Relaxed structures: amorphous Al0.7Er0.3O1.5 on 4H-SiC

The learned potential PET-MAD made the insulator by melting and quenching. DFT then relaxed each cell, the stacks only partly.

A periodic stack with two interfaces, and hydrogen caps where the channel is cut (Al31C120Er13H24O78Si120), relaxed in r2SCAN:
386
Lattice="9.2284 5.328 0 -9.2284 5.328 0 0 0 45.0604" pbc="T T T"
Si -4.562 2.647 0.009
Si -1.493 2.63 0.018
Si 0.002 5.34 0.08
Si 6.2 5.314 0.067
Si 1.547 8 0.057
C 0.031 1.761 0.645
C -7.661 4.434 0.646
C -4.598 4.411 0.647
C -1.534 4.434 0.589
C 1.541 4.439 0.642
C 4.617 4.43 0.559
C -6.153 7.077 0.559
C -3.072 7.082 0.57
C -0.002 7.118 0.641
C 3.092 7.094 0.564
C -1.503 9.754 0.636
C 6.175 7.084 0.669
Si -3.073 1.773 2.529
Si 0.008 1.772 2.514
Si -7.683 4.441 2.523
Si -4.611 4.436 2.514
Si -1.541 4.438 2.497
Si 1.54 4.436 2.514
Si 4.61 4.437 2.484
Si -6.155 7.096 2.481
Si -3.076 7.097 2.482
Si -0.003 7.109 2.529
Si 3.081 7.1 2.494
Si -1.53 9.764 2.519
C -1.538 0.888 3.142
C 1.538 0.888 3.142
C -6.152 3.552 3.142
C -3.076 3.552 3.142
C 0 3.552 3.142
C 3.076 3.552 3.142
C 6.152 3.552 3.142
C -4.614 6.216 3.142
C -1.538 6.216 3.142
C 1.538 6.216 3.142
C 4.614 6.216 3.142
C 0 8.88 3.142
Si -1.538 0.888 5.036
Si 1.538 0.888 5.036
Si -6.152 3.552 5.036
Si -3.076 3.552 5.036
Si 0 3.552 5.036
Si 3.076 3.552 5.036
Si 6.152 3.552 5.036
Si -4.614 6.216 5.036
Si -1.538 6.216 5.036
Si 1.538 6.216 5.036
Si 4.614 6.216 5.036
Si 0 8.88 5.036
C -3.076 1.776 5.666
C 0 1.776 5.666
C 3.076 1.776 5.666
C -7.69 4.44 5.666
C -4.614 4.44 5.666
C -1.538 4.44 5.666
C 1.538 4.44 5.666
C 4.614 4.44 5.666
C 7.69 4.44 5.666
C -3.076 7.104 5.666
C 0 7.104 5.666
C 3.076 7.104 5.666
Si -3.076 1.776 7.554
Si 0 1.776 7.554
Si 3.076 1.776 7.554
Si -7.69 4.44 7.554
Si -4.614 4.44 7.554
Si -1.538 4.44 7.554
Si 1.538 4.44 7.554
Si 4.614 4.44 7.554
Si 7.69 4.44 7.554
Si -3.076 7.104 7.554
Si 0 7.104 7.554
Si 3.076 7.104 7.554
C 0 0 8.178
C -4.614 2.664 8.178
C -1.538 2.664 8.178
C 1.538 2.664 8.178
C 4.614 2.664 8.178
C -6.152 5.328 8.178
C -3.076 5.328 8.178
C 0 5.328 8.178
C 3.076 5.328 8.178
C 6.152 5.328 8.178
C -1.538 7.992 8.178
C 1.538 7.992 8.178
Si 0 0 10.071
Si -4.614 2.664 10.071
Si -1.538 2.664 10.071
Si 1.538 2.664 10.071
Si 4.614 2.664 10.071
Si -6.152 5.328 10.071
Si -3.076 5.328 10.071
Si 0 5.328 10.071
Si 3.076 5.328 10.071
Si 6.152 5.328 10.071
Si -1.538 7.992 10.071
Si 1.538 7.992 10.071
C -3.076 1.776 10.702
C 0 1.776 10.702
C 3.076 1.776 10.702
C -7.69 4.44 10.702
C -4.614 4.44 10.702
C -1.538 4.44 10.702
C 1.538 4.44 10.702
C 4.614 4.44 10.702
C 7.69 4.44 10.702
C -3.076 7.104 10.702
C 0 7.104 10.702
C 3.076 7.104 10.702
H -3.076 1.776 11.772
H 0 1.776 11.772
H 3.076 1.776 11.772
H -7.69 4.44 11.772
H -4.614 4.44 11.772
H -1.538 4.44 11.772
H 1.538 4.44 11.772
H 4.614 4.44 11.772
H 7.69 4.44 11.772
H -3.076 7.104 11.772
H 0 7.104 11.772
H 3.076 7.104 11.772
H -3.076 1.776 15.632
H 0 1.776 15.632
H 3.076 1.776 15.632
H -7.69 4.44 15.632
H -4.614 4.44 15.632
H -1.538 4.44 15.632
H 1.538 4.44 15.632
H 4.614 4.44 15.632
H 7.69 4.44 15.632
H -3.076 7.104 15.632
H 0 7.104 15.632
H 3.076 7.104 15.632
C -3.076 1.776 16.702
C 0 1.776 16.702
C 3.076 1.776 16.702
C -7.69 4.44 16.702
C -4.614 4.44 16.702
C -1.538 4.44 16.702
C 1.538 4.44 16.702
C 4.614 4.44 16.702
C 7.69 4.44 16.702
C -3.076 7.104 16.702
C 0 7.104 16.702
C 3.076 7.104 16.702
Si 0 0 17.333
Si -4.614 2.664 17.333
Si -1.538 2.664 17.333
Si 1.538 2.664 17.333
Si 4.614 2.664 17.333
Si -6.152 5.328 17.333
Si -3.076 5.328 17.333
Si 0 5.328 17.333
Si 3.076 5.328 17.333
Si 6.152 5.328 17.333
Si -1.538 7.992 17.333
Si 1.538 7.992 17.333
C 0 0 19.227
C -4.614 2.664 19.227
C -1.538 2.664 19.227
C 1.538 2.664 19.227
C 4.614 2.664 19.227
C -6.152 5.328 19.227
C -3.076 5.328 19.227
C 0 5.328 19.227
C 3.076 5.328 19.227
C 6.152 5.328 19.227
C -1.538 7.992 19.227
C 1.538 7.992 19.227
Si -3.076 1.776 19.85
Si 0 1.776 19.85
Si 3.076 1.776 19.85
Si -7.69 4.44 19.85
Si -4.614 4.44 19.85
Si -1.538 4.44 19.85
Si 1.538 4.44 19.85
Si 4.614 4.44 19.85
Si 7.69 4.44 19.85
Si -3.076 7.104 19.85
Si 0 7.104 19.85
Si 3.076 7.104 19.85
C -3.076 1.776 21.738
C 0 1.776 21.738
C 3.076 1.776 21.738
C -7.69 4.44 21.738
C -4.614 4.44 21.738
C -1.538 4.44 21.738
C 1.538 4.44 21.738
C 4.614 4.44 21.738
C 7.69 4.44 21.738
C -3.076 7.104 21.738
C 0 7.104 21.738
C 3.076 7.104 21.738
Si -1.538 0.888 22.369
Si 1.538 0.888 22.369
Si -6.152 3.552 22.369
Si -3.076 3.552 22.369
Si 0 3.552 22.369
Si 3.076 3.552 22.369
Si 6.152 3.552 22.369
Si -4.614 6.216 22.369
Si -1.538 6.216 22.369
Si 1.538 6.216 22.369
Si 4.614 6.216 22.369
Si 0 8.88 22.369
C -1.538 0.888 24.262
C 1.538 0.888 24.262
C -6.152 3.552 24.262
C -3.076 3.552 24.262
C 0 3.552 24.262
C 3.076 3.552 24.262
C 6.152 3.552 24.262
C -4.614 6.216 24.262
C -1.538 6.216 24.262
C 1.538 6.216 24.262
C 4.614 6.216 24.262
C 0 8.88 24.262
Si 0.003 1.771 24.913
Si 3.077 1.776 24.892
Si -7.685 4.449 24.916
Si -4.623 4.444 24.898
Si -1.542 4.424 24.886
Si 4.612 4.446 24.89
Si 7.689 4.439 24.881
Si 1.538 4.454 24.899
Si -3.079 7.108 24.875
Si -0.004 7.101 24.871
Si 3.07 7.106 24.889
Si 6.146 7.1 24.902
C -0.027 7.099 26.733
C 0.01 1.764 26.832
C 3.074 1.802 26.778
C -1.565 4.393 26.768
C 7.682 4.435 26.77
C -4.637 4.463 26.805
C 1.529 4.493 26.802
C 4.603 4.459 26.791
C -3.092 7.12 26.757
C 3.054 7.132 26.77
C 6.122 7.09 26.807
C -7.678 4.461 26.856
Si -3.08 5.335 27.347
Si -4.648 2.684 27.399
Si 1.544 2.723 27.4
Si 4.611 2.692 27.385
Si -0.065 5.322 27.363
Si 6.143 5.302 27.4
Si 3.088 5.388 27.442
Si -1.553 7.981 27.355
Si 1.5 7.985 27.394
Si -0.015 10.622 27.442
Si -1.554 2.614 27.46
Si -6.137 5.393 27.488
O -4.722 2.747 29.037
O 4.556 2.782 29.048
O 1.716 2.876 29.004
O -0.264 5.341 28.999
O -3.017 5.429 28.964
O -1.521 7.902 29.03
O 1.306 7.944 29.006
O -1.569 2.324 29.068
O 6.231 5.18 29.104
O 3.209 5.569 29.082
O -0.228 10.409 29.12
O -6.014 5.646 29.167
Al 2.901 1.978 29.907
Al 7.653 6.107 29.865
Al -1.643 6.216 29.951
Al -0.016 8.526 30.029
Al 5.203 3.974 30.339
Er 1.397 5.699 30.409
Al 4.229 6.868 30.374
Er -4.376 4.433 30.578
O -0.296 6.969 30.968
O 3.638 3.028 31.249
O 4.81 5.448 31.238
O 2.689 7.279 31.153
O 1.632 1.63 31.278
O -2.608 5.501 31.277
O -3.891 2.591 31.419
O 0.675 9.38 31.511
O 7.992 5.925 31.575
O -3.022 8.499 31.599
Al 0.516 0.458 31.944
O 1.199 4.516 32.249
Al 2.098 8.499 32.24
Al 2.093 3.029 32.299
O -5.931 4.469 32.462
Al 4.767 2.9 32.745
Al -2.562 5.793 32.948
Er 5.691 6.555 33.045
O -4.055 6.607 33.448
Er -1.677 9.201 33.487
O 1.446 7.546 33.583
O 0.948 0.659 33.651
O 3.098 2.814 33.699
O 5.38 4.302 33.724
O -2 4.353 33.745
O -1.502 6.984 33.725
Er 0.273 5.677 33.921
Er -5.931 5.686 34.273
O 7.47 6.06 34.398
O 4.095 6.799 34.463
Al -0.14 1.33 34.882
Al 2.546 7.471 34.999
O 0.071 3.096 35.091
Al -1.56 3.812 35.342
Er 3.864 4.536 35.252
O 1.889 5.798 35.545
O -4.284 5.062 35.649
O -1.963 8.817 35.611
O 2.218 9.147 35.587
Er -2.843 6.854 35.689
O -1.028 5.418 35.997
O -4.896 7.816 36.024
O 0.135 0.379 36.359
O -2.212 2.824 36.599
Er 7.204 5.159 36.884
Al -7.815 4.663 36.98
O 4.931 5.372 36.986
Al -4.918 4.419 37.131
Er 0.747 4.782 37.177
O -6.314 5.63 37.369
Al -5.721 7.309 37.469
O 3.64 8.181 37.547
Al 4.602 6.806 37.921
O 2.409 3.307 37.975
Al -2.218 3.379 38.267
O -3.551 4.643 38.339
O 0.819 9.271 38.492
O 6.728 3.917 38.586
O 0.984 6.153 38.697
O -4.429 7.236 38.652
O -3.164 1.991 38.81
O -0.667 4.072 38.835
Er 4.562 4.097 39.379
O 3.88 6.221 39.443
O 0.072 1.195 39.504
Al -3.596 5.949 39.526
O -1.88 6.492 39.704
Er 2.109 7.841 39.777
Er 1.243 2.819 39.883
Al -1.929 8.264 39.92
Al -0.186 5.65 39.962
Al 0.262 10.237 39.95
Al 5.178 7.353 40.407
O 3.245 2.945 40.77
O -5.38 3.106 40.931
O -1.104 9.515 40.871
O 0.275 7.097 41.017
O 1.558 9.741 40.992
O 0.723 4.51 41.076
O -4.392 5.819 41.092
O -3.368 8.504 41.068
O -2.986 3.187 41.337
O 5.958 5.987 41.259
Al -4.753 7.46 41.754
Al 6.73 4.528 41.977
Al -4.298 4.22 42.161
Al -2.851 1.902 42.629
Al -7.641 4.476 42.706
Al 1.419 4.458 42.695
Al -0.023 7.193 42.722
O -4.347 2.637 43.428
O 1.439 2.864 43.399
O -6.096 5.012 43.376
O -3.287 5.155 43.377
O -9.007 5.278 43.433
O 2.841 5.271 43.35
O -4.635 7.932 43.384
O -1.44 8.022 43.374
O 1.374 8.11 43.418
O -1.481 2.484 43.484
O 6.404 5.399 43.488
O 0.125 5.544 43.459
Si 1.526 2.665 45.017
Si -6.104 5.275 45.046
Si -3.099 5.283 44.966
Si 3.06 5.312 44.972
Si -4.616 7.963 44.993
Si -1.551 7.999 45.048
Si -9.19 5.333 45.053

A periodic stack with two interfaces, and hydrogen caps where the channel is cut (Al31C120Er13H24O78Si120), relaxed in r2SCAN:
386
Lattice="9.2284 5.328 0 -9.2284 5.328 0 0 0 44.8664" pbc="T T T"
Si -1.563 2.677 0.032
Si -3.124 5.348 0.002
Si 9.191 5.343 0.018
Si -1.57 7.969 0.035
Si 1.521 7.991 0.032
C 3.058 1.797 0.541
C -0.021 1.786 0.643
C -4.634 4.443 0.632
C 1.52 4.444 0.551
C 4.622 4.436 0.619
C 7.669 4.428 0.613
C -1.556 4.465 0.59
C -3.106 7.107 0.648
C -0.019 7.11 0.628
C 3.069 7.082 0.605
C 6.128 7.098 0.574
C 1.508 9.781 0.63
Si 0.001 1.778 2.518
Si 3.073 1.78 2.483
Si -7.696 4.443 2.512
Si -4.617 4.439 2.509
Si -1.54 4.446 2.502
Si 1.534 4.44 2.483
Si 4.618 4.439 2.509
Si 7.686 4.437 2.512
Si -3.085 7.104 2.525
Si -0.002 7.104 2.519
Si 3.078 7.097 2.501
Si 6.144 7.1 2.496
C -1.538 0.888 3.142
C 1.538 0.888 3.142
C -6.152 3.552 3.142
C -3.076 3.552 3.142
C 0 3.552 3.142
C 3.076 3.552 3.142
C 6.152 3.552 3.142
C -4.614 6.216 3.142
C -1.538 6.216 3.142
C 1.538 6.216 3.142
C 4.614 6.216 3.142
C 0 8.88 3.142
Si -1.538 0.888 5.036
Si 1.538 0.888 5.036
Si -6.152 3.552 5.036
Si -3.076 3.552 5.036
Si 0 3.552 5.036
Si 3.076 3.552 5.036
Si 6.152 3.552 5.036
Si -4.614 6.216 5.036
Si -1.538 6.216 5.036
Si 1.538 6.216 5.036
Si 4.614 6.216 5.036
Si 0 8.88 5.036
C -3.076 1.776 5.666
C 0 1.776 5.666
C 3.076 1.776 5.666
C -7.69 4.44 5.666
C -4.614 4.44 5.666
C -1.538 4.44 5.666
C 1.538 4.44 5.666
C 4.614 4.44 5.666
C 7.69 4.44 5.666
C -3.076 7.104 5.666
C 0 7.104 5.666
C 3.076 7.104 5.666
Si -3.076 1.776 7.554
Si 0 1.776 7.554
Si 3.076 1.776 7.554
Si -7.69 4.44 7.554
Si -4.614 4.44 7.554
Si -1.538 4.44 7.554
Si 1.538 4.44 7.554
Si 4.614 4.44 7.554
Si 7.69 4.44 7.554
Si -3.076 7.104 7.554
Si 0 7.104 7.554
Si 3.076 7.104 7.554
C 0 0 8.178
C -4.614 2.664 8.178
C -1.538 2.664 8.178
C 1.538 2.664 8.178
C 4.614 2.664 8.178
C -6.152 5.328 8.178
C -3.076 5.328 8.178
C 0 5.328 8.178
C 3.076 5.328 8.178
C 6.152 5.328 8.178
C -1.538 7.992 8.178
C 1.538 7.992 8.178
Si 0 0 10.071
Si -4.614 2.664 10.071
Si -1.538 2.664 10.071
Si 1.538 2.664 10.071
Si 4.614 2.664 10.071
Si -6.152 5.328 10.071
Si -3.076 5.328 10.071
Si 0 5.328 10.071
Si 3.076 5.328 10.071
Si 6.152 5.328 10.071
Si -1.538 7.992 10.071
Si 1.538 7.992 10.071
C -3.076 1.776 10.702
C 0 1.776 10.702
C 3.076 1.776 10.702
C -7.69 4.44 10.702
C -4.614 4.44 10.702
C -1.538 4.44 10.702
C 1.538 4.44 10.702
C 4.614 4.44 10.702
C 7.69 4.44 10.702
C -3.076 7.104 10.702
C 0 7.104 10.702
C 3.076 7.104 10.702
H -3.076 1.776 11.772
H 0 1.776 11.772
H 3.076 1.776 11.772
H -7.69 4.44 11.772
H -4.614 4.44 11.772
H -1.538 4.44 11.772
H 1.538 4.44 11.772
H 4.614 4.44 11.772
H 7.69 4.44 11.772
H -3.076 7.104 11.772
H 0 7.104 11.772
H 3.076 7.104 11.772
H -3.076 1.776 15.632
H 0 1.776 15.632
H 3.076 1.776 15.632
H -7.69 4.44 15.632
H -4.614 4.44 15.632
H -1.538 4.44 15.632
H 1.538 4.44 15.632
H 4.614 4.44 15.632
H 7.69 4.44 15.632
H -3.076 7.104 15.632
H 0 7.104 15.632
H 3.076 7.104 15.632
C -3.076 1.776 16.702
C 0 1.776 16.702
C 3.076 1.776 16.702
C -7.69 4.44 16.702
C -4.614 4.44 16.702
C -1.538 4.44 16.702
C 1.538 4.44 16.702
C 4.614 4.44 16.702
C 7.69 4.44 16.702
C -3.076 7.104 16.702
C 0 7.104 16.702
C 3.076 7.104 16.702
Si 0 0 17.333
Si -4.614 2.664 17.333
Si -1.538 2.664 17.333
Si 1.538 2.664 17.333
Si 4.614 2.664 17.333
Si -6.152 5.328 17.333
Si -3.076 5.328 17.333
Si 0 5.328 17.333
Si 3.076 5.328 17.333
Si 6.152 5.328 17.333
Si -1.538 7.992 17.333
Si 1.538 7.992 17.333
C 0 0 19.227
C -4.614 2.664 19.227
C -1.538 2.664 19.227
C 1.538 2.664 19.227
C 4.614 2.664 19.227
C -6.152 5.328 19.227
C -3.076 5.328 19.227
C 0 5.328 19.227
C 3.076 5.328 19.227
C 6.152 5.328 19.227
C -1.538 7.992 19.227
C 1.538 7.992 19.227
Si -3.076 1.776 19.85
Si 0 1.776 19.85
Si 3.076 1.776 19.85
Si -7.69 4.44 19.85
Si -4.614 4.44 19.85
Si -1.538 4.44 19.85
Si 1.538 4.44 19.85
Si 4.614 4.44 19.85
Si 7.69 4.44 19.85
Si -3.076 7.104 19.85
Si 0 7.104 19.85
Si 3.076 7.104 19.85
C -3.076 1.776 21.738
C 0 1.776 21.738
C 3.076 1.776 21.738
C -7.69 4.44 21.738
C -4.614 4.44 21.738
C -1.538 4.44 21.738
C 1.538 4.44 21.738
C 4.614 4.44 21.738
C 7.69 4.44 21.738
C -3.076 7.104 21.738
C 0 7.104 21.738
C 3.076 7.104 21.738
Si -1.538 0.888 22.369
Si 1.538 0.888 22.369
Si -6.152 3.552 22.369
Si -3.076 3.552 22.369
Si 0 3.552 22.369
Si 3.076 3.552 22.369
Si 6.152 3.552 22.369
Si -4.614 6.216 22.369
Si -1.538 6.216 22.369
Si 1.538 6.216 22.369
Si 4.614 6.216 22.369
Si 0 8.88 22.369
C -1.538 0.888 24.262
C 1.538 0.888 24.262
C -6.152 3.552 24.262
C -3.076 3.552 24.262
C 0 3.552 24.262
C 3.076 3.552 24.262
C 6.152 3.552 24.262
C -4.614 6.216 24.262
C -1.538 6.216 24.262
C 1.538 6.216 24.262
C 4.614 6.216 24.262
C 0 8.88 24.262
Si -0.001 1.77 24.881
Si 3.079 1.777 24.884
Si -4.616 4.439 24.924
Si -1.545 4.444 24.894
Si 1.554 4.444 24.878
Si 4.619 4.442 24.881
Si -3.074 7.099 24.911
Si 0.004 7.102 24.895
Si 3.084 7.104 24.915
Si 6.148 7.105 24.905
Si -1.526 9.753 24.916
Si 1.54 9.762 24.905
C -3.071 1.774 26.819
C 0.006 1.763 26.761
C 3.085 1.79 26.775
C -1.539 4.444 26.787
C 1.596 4.444 26.766
C 4.649 4.444 26.757
C -3.073 7.092 26.816
C 0.026 7.079 26.777
C 3.106 7.102 26.813
C -1.495 9.721 26.848
C 1.551 9.751 26.799
C -4.618 4.441 26.85
Si 1.54 2.68 27.334
Si 0.049 5.297 27.325
Si -1.53 2.661 27.375
Si 4.626 2.682 27.376
Si -9.192 5.311 27.431
Si -6.173 5.346 27.422
Si 3.139 5.34 27.447
Si 6.2 5.31 27.378
Si -4.611 2.667 27.511
Si -3.084 5.327 27.493
Si -1.505 7.902 27.492
Si 1.558 7.963 27.454
O -1.484 2.71 29.026
O 1.381 2.683 29.001
O 4.596 2.821 29.044
O 0.128 5.127 28.974
O 6.2 5.206 29.027
O 0.129 0.084 29.098
O 3.365 5.327 29.091
O -6.325 5.576 29.055
O -1.435 7.608 29.108
O 1.576 7.88 29.06
O -4.593 2.71 29.171
O -3.13 5.339 29.154
Al 4.756 4.458 29.8
Al 1.451 1.082 29.924
Al -0.073 3.398 29.947
Al -0.812 6.222 30.043
Er -4.723 6.432 30.504
Er 2.934 7.651 30.617
Er -2.986 3.377 30.652
Er 7.736 5.324 30.729
O -1.114 4.543 30.932
O 0.114 1.893 31.03
O 5.534 4.203 31.343
O -6.711 6.699 31.305
O -0.035 6.759 31.493
O -4.585 4.532 31.611
O 6.351 6.743 31.593
O 3.535 5.838 31.902
O 1.967 8.879 32.078
O -1.041 9.043 32.13
O -3.477 6.85 32.376
Al 1.429 2.041 32.606
Al 5.3 5.623 32.553
Al 0.457 8.127 32.62
O 1.218 3.851 32.651
Al 2.368 5.137 33.013
Er -0.578 5.218 33.027
Al -2.47 8.292 32.98
O -2.477 4.062 33.149
Al -3.824 5.241 33.066
O 1.262 6.445 33.517
O 0.491 0.837 33.599
O 6.308 4.576 33.74
O 2.895 1.776 33.792
O 4.949 6.93 33.904
Er -6.921 4.869 33.98
O -1.561 7.05 34.102
Al -3.309 3.015 34.332
O 3.333 4.601 34.408
O 0.635 8.779 34.371
O -4.539 4.445 34.543
Er 8.084 5.496 34.865
Al 3.404 2.86 35.062
Al 4.022 6.097 35.17
Al 0.964 7.121 35.189
O -2.021 2.364 35.357
O 2.685 7.111 35.674
O 0.294 5.413 35.76
O -4.255 7.975 35.857
O -6.364 5.438 36.18
O 2.057 2.836 36.287
Er -1.787 6.855 36.307
O -1.85 9.175 36.437
O 4.992 5.611 36.456
O -2.796 4.819 36.636
Al 5.618 4.047 36.736
Al -4.707 4.911 36.72
O 0.142 0.319 36.786
O 0.255 7.732 36.782
Al -1.839 3.292 36.877
Al 1.124 4.278 36.926
Al 1.723 1.189 36.992
O -4.99 3.346 37.516
Al -0.246 9.322 37.542
O -0.237 3.386 37.596
Er 2.48 7.392 37.772
O 2.305 5.104 38.07
O -2.437 2.225 38.18
O -4.707 5.846 38.286
O 5.188 4.012 38.51
O -2.306 7.219 38.637
O 1.218 8.934 38.74
O 1.625 1.332 38.778
Al -3.963 2.736 38.822
O -1.272 9.917 38.898
Er -0.605 1.446 39.054
Al 3.831 5.015 39.084
O 4.146 6.758 39.257
Al -3.307 5.97 39.408
Al -2.574 8.838 39.385
O -3.348 4.134 39.885
Er -6.09 5.684 39.88
Al 1.116 8.389 40.395
O 3.573 4.42 40.764
O -4.322 6.586 40.79
O 1.008 6.648 40.888
O 2.654 9.117 40.908
O -0.139 3.285 41.041
O -1.107 0.876 41.107
O 6.276 3.727 41.159
O -1.807 6.279 41.198
O -0.304 8.773 41.336
Er -2.087 4.185 41.684
Er 1.551 4.638 41.663
Al 7.755 4.67 41.998
Al -0.379 7.066 42.048
Al 4.724 4.34 42.183
Al -3.214 7.046 42.154
Al -0.22 1.9 42.307
Al 2.991 8.882 42.592
O 1.276 2.641 43.139
O 6.155 5.162 43.145
O -0.007 5.524 43.144
O -4.768 2.781 43.189
O 3.252 5.062 43.187
O -6.222 5.189 43.229
O -3.15 5.485 43.227
O -1.637 7.851 43.242
O -4.424 8.073 43.16
O -0.245 0.177 43.25
O -1.534 2.704 43.255
O 1.575 8.006 43.263
Si 1.487 2.658 44.792
Si 4.621 2.675 44.843
Si -6.177 5.33 44.843
Si 3.097 5.298 44.825
Si 6.148 5.315 44.82
Si -0.016 5.364 44.817
Si 4.589 8.004 44.824
